Relaxed surfaces of AlGa2As3 (C2)

Miller indices refer to the conventional cell with roughly a = 12.6 Å, b = 5.6 Å, c = 12.0 Å, beta = 108.5°. A slab's termination, or an adsorbate's site, needn't be the most stable one. Unless it was free, the lattice is the bulk crystal's, which may come from another functional.

A (100) slab (6 Al, 18 As and 12 Ga atoms), relaxed in r2SCAN:
36
Lattice="5.6659 0 0 0 12.0377 0 0 0 23.9669" pbc="T T F"
As 1.492 2.009 6.734
As 1.49 6.032 6.74
As 1.472 10.039 6.74
Ga 0.311 0.013 7.427
Al 0.321 4.019 7.424
Ga 0.31 8.029 7.431
Ga 2.719 2.013 8.879
Ga 2.721 6.028 8.883
Al 2.718 10.039 8.867
As 4.138 0.006 9
As 4.144 4.021 8.994
As 4.138 8.034 9.005
As 1.333 2.015 10.943
As 1.334 6.023 10.945
As 1.34 10.037 10.934
Ga 5.576 0.004 11.019
Al 5.569 4.019 11.019
Ga 5.575 8.032 11.025
Al 2.736 2.012 12.948
Ga 2.743 6.027 12.948
Ga 2.742 10.037 12.942
As 4.167 0.008 13.022
As 4.166 4.016 13.024
As 4.172 8.032 13.033
As 1.311 2.01 14.972
As 1.305 6.025 14.967
As 1.305 10.035 14.962
Ga 5.553 0.003 15.084
Ga 5.552 4.018 15.088
Al 5.551 8.03 15.1
Al 3.154 2.012 16.543
Ga 3.144 6.018 16.54
Ga 3.143 10.04 16.536
As 4.323 0 17.227
As 4.325 4.022 17.233
As 4.305 8.03 17.227

A (42-3) slab (18 Al, 54 As and 36 Ga atoms), relaxed in r2SCAN with the first 36 atoms held:
108
Lattice="12.0381 0 0 0.0055 17.0045 0 0 0 23.965" pbc="T T F"
As 1.343 0.466 10.981
Ga 8.699 0.94 10.98
As 6.693 2.357 10.979
Ga 2.009 2.828 10.979
As 0.005 4.248 10.981
Ga 7.364 4.718 10.983
As 5.356 6.135 10.98
Ga 0.675 6.61 10.98
As 10.707 8.025 10.982
Ga 6.03 8.497 10.981
As 4.021 9.913 10.979
Ga 11.377 10.386 10.981
As 9.372 11.805 10.98
Al 4.69 12.274 10.979
As 2.685 13.693 10.98
Al 10.041 14.166 10.981
As 8.035 15.583 10.983
Al 3.355 16.054 10.978
As 10.038 1.41 12.986
Ga 5.361 1.883 12.985
As 3.352 3.299 12.983
Ga 10.708 3.772 12.985
As 8.703 5.191 12.985
Al 4.021 5.659 12.983
As 2.016 7.079 12.985
Al 9.371 7.552 12.985
As 7.366 8.969 12.987
Al 2.686 9.44 12.982
As 0.679 10.857 12.985
Ga 8.036 11.331 12.984
As 6.029 12.747 12.983
Ga 1.345 13.219 12.983
As 11.379 14.639 12.985
Ga 6.7 15.108 12.987
As 4.692 16.526 12.984
Ga 0.011 17 12.984
As 10.558 7.967 6.747
As 3.869 9.86 6.748
As 2.53 13.641 6.748
As 1.193 0.418 6.753
As 6.56 2.311 6.764
As 11.91 4.198 6.759
As 5.223 6.081 6.755
As 9.216 11.753 6.753
As 7.884 15.531 6.754
Ga 8.334 0.806 7.429
Ga 1.648 2.698 7.432
Ga 7.001 4.593 7.436
Ga 0.308 6.483 7.423
Al 5.647 8.367 7.422
Al 11.002 10.253 7.417
Al 4.315 12.141 7.414
Ga 9.674 14.036 7.412
Ga 2.983 15.922 7.412
Ga 0.044 0.006 8.91
Al 5.397 1.896 8.902
Al 10.755 3.789 8.902
Al 4.068 5.681 8.896
Ga 9.414 7.572 8.907
Ga 2.724 9.457 8.905
Ga 8.076 11.344 8.911
Ga 1.388 13.232 8.906
Ga 6.735 15.123 8.911
As 10.073 1.425 8.988
As 3.389 3.316 8.991
As 8.743 5.204 8.995
As 2.051 7.091 8.987
As 7.395 8.981 8.979
As 0.705 10.868 8.979
As 6.054 12.755 8.981
As 11.409 14.644 8.988
As 4.719 16.537 8.983
As 1.383 0.478 14.976
As 6.736 2.367 14.976
As 0.046 4.258 14.975
As 5.389 6.147 14.975
As 10.736 8.036 14.98
As 4.044 9.92 14.987
As 9.402 11.811 14.986
As 2.717 13.702 14.983
As 8.074 15.594 14.976
Al 8.749 0.954 15.065
Al 2.058 2.842 15.06
Ga 7.405 4.733 15.057
Ga 0.714 6.625 15.06
Ga 6.066 8.514 15.061
Ga 11.42 10.402 15.06
Ga 4.735 12.286 15.057
Ga 10.087 14.176 15.058
Al 3.4 16.065 15.059
Ga 4.989 1.754 16.528
Ga 10.343 3.649 16.536
Ga 3.654 5.536 16.547
Al 7.66 11.198 16.548
Al 0.975 13.085 16.545
Ga 6.335 14.977 16.54
Ga 11.685 16.865 16.537
Ga 9.004 7.422 16.557
Al 2.305 9.307 16.555
As 9.906 1.365 17.206
As 3.215 3.25 17.207
As 8.556 5.135 17.216
As 1.864 7.019 17.218
As 7.212 8.912 17.216
As 0.525 10.807 17.216
As 5.875 12.699 17.213
As 11.231 14.588 17.213
As 4.556 16.477 17.203

A (223) slab (18 Al, 54 As and 36 Ga atoms), relaxed in r2SCAN with the first 36 atoms held:
108
Lattice="6.9435 0 0 0.0072 29.4712 0 0 0 23.9683" pbc="T T F"
As 0.008 2.435 10.981
Al 4.638 3.254 10.981
As 4.637 5.71 10.982
Ga 2.324 6.532 10.983
As 2.322 8.986 10.982
Al 0.009 9.805 10.983
As 0.008 12.26 10.984
Ga 4.637 13.078 10.983
As 4.639 15.535 10.982
Al 2.325 16.352 10.98
As 2.326 18.809 10.983
Ga 0.011 19.63 10.979
As 0.012 22.086 10.983
Ga 4.641 22.903 10.982
As 4.643 25.359 10.984
Ga 2.328 26.177 10.982
As 2.329 28.633 10.981
Ga 0.015 29.449 10.984
As 3.48 2.434 12.986
Al 1.166 3.251 12.985
As 1.167 5.707 12.987
Ga 5.795 6.529 12.984
As 5.796 8.985 12.988
Ga 3.481 9.801 12.987
As 3.483 12.258 12.988
Ga 1.169 13.076 12.987
As 1.17 15.532 12.986
Ga 5.799 16.348 12.989
As 5.799 18.805 12.985
Al 3.486 19.623 12.986
As 3.484 22.08 12.987
Ga 1.172 22.901 12.987
As 1.17 25.356 12.987
Al 5.8 26.175 12.988
As 5.799 28.63 12.988
Ga 3.485 29.448 12.988
As 0.139 2.529 6.754
As 4.77 5.802 6.751
As 2.454 9.08 6.752
As 0.143 12.352 6.755
As 4.759 15.621 6.757
As 2.455 18.904 6.755
As 0.129 22.165 6.759
As 4.769 25.448 6.76
As 2.449 28.711 6.761
Al 0.331 0.211 7.435
Ga 4.957 3.482 7.408
Al 2.646 6.758 7.421
Ga 0.328 10.03 7.406
Al 4.963 13.305 7.43
Ga 2.644 16.583 7.421
Ga 0.329 19.849 7.431
Ga 4.958 23.127 7.432
Ga 2.645 26.397 7.43
Ga 1.133 3.231 8.909
Ga 5.757 6.507 8.909
Ga 3.447 9.774 8.91
Ga 1.133 13.054 8.912
Al 5.759 16.318 8.899
Ga 3.453 19.605 8.913
Al 1.128 22.872 8.904
Ga 5.765 26.154 8.916
Al 3.444 29.426 8.9
As 3.457 2.417 8.984
As 1.138 5.694 8.983
As 5.773 8.969 8.984
As 3.454 12.236 8.985
As 1.14 15.516 8.986
As 5.769 18.78 8.99
As 3.45 22.063 8.99
As 1.139 25.332 8.991
As 5.767 28.615 8.986
As 6.927 2.414 14.982
As 4.605 5.687 14.982
As 2.296 8.957 14.981
As 6.918 12.235 14.976
As 4.609 15.506 14.979
As 2.295 18.79 14.978
As 6.928 22.061 14.986
As 4.618 25.343 14.985
As 2.301 28.612 14.987
Ga 4.603 3.223 15.062
Al 2.282 6.497 15.066
Ga 6.921 9.775 15.061
Al 4.598 13.047 15.068
Ga 2.291 16.327 15.057
Al 6.916 19.598 15.062
Ga 4.604 22.882 15.058
Ga 2.292 26.148 15.061
Ga 6.92 29.425 15.062
Al 6.115 6.756 16.536
Ga 3.799 10.026 16.544
Ga 1.481 13.298 16.537
Ga 6.115 16.574 16.538
Ga 3.803 19.849 16.544
Al 1.492 23.131 16.544
Al 3.8 0.207 16.55
Ga 1.486 3.475 16.554
Ga 6.117 26.4 16.564
As 3.609 2.529 17.22
As 1.287 5.793 17.21
As 5.921 9.076 17.213
As 3.597 12.342 17.213
As 1.293 15.619 17.209
As 5.92 18.891 17.21
As 3.615 22.169 17.211
As 1.3 25.451 17.219
As 5.931 28.722 17.219
